Relaxed structures: Fm-3m Co(111) on P63/mmc Mg(0001)

7 cells of Co(111) on 4 of Mg(0001), with [3-1-2] along [11-20]; the film is strained by −4.1% and −4.1% in the plane and +4.5% along its normal. The learned potential PET-MAD placed the film on the substrate, for up to three pairs of terminations. DFT then relaxed up to 6 Å on each side of the interface, with the rest of the substrate held and the rest of the film rigid, and the same atoms of each slab alone.

The strained slab of Fm-3m Co(111) alone (Co42), relaxed in r2SCAN+rVV10:
42
Lattice="6.2835 0 0 -3.1418 5.4417 0 0 0 24" pbc="T T F"
Co 2.901 0.617 6.889
Co 5.145 1.395 6.889
Co 1.106 2.172 6.889
Co 3.35 2.949 6.889
Co -0.69 3.727 6.889
Co 1.555 4.504 6.889
Co -2.485 5.282 6.889
Co 5.593 0.101 8.908
Co 1.553 0.878 8.908
Co 3.798 1.655 8.908
Co -0.242 2.433 8.908
Co 2.002 3.21 8.908
Co -2.037 3.987 8.908
Co 0.207 4.765 8.908
Co 4.248 0.363 10.99
Co 0.209 1.141 10.99
Co 2.453 1.918 10.99
Co 4.697 2.695 10.99
Co 0.658 3.473 10.99
Co 2.902 4.25 10.99
Co -1.137 5.028 10.99
Co 2.899 0.62 13.057
Co 5.144 1.397 13.057
Co 1.104 2.175 13.057
Co 3.348 2.952 13.057
Co -0.691 3.729 13.057
Co 1.553 4.507 13.057
Co -2.487 5.284 13.057
Co 5.592 0.102 15.17
Co 1.553 0.879 15.17
Co 3.797 1.656 15.17
Co -0.242 2.434 15.17
Co 2.002 3.211 15.17
Co -2.038 3.989 15.17
Co 0.207 4.766 15.17
Co 4.246 0.361 17.283
Co 0.206 1.138 17.283
Co 2.451 1.915 17.283
Co 4.695 2.693 17.283
Co 0.655 3.47 17.283
Co 2.899 4.248 17.283
Co -1.14 5.025 17.283
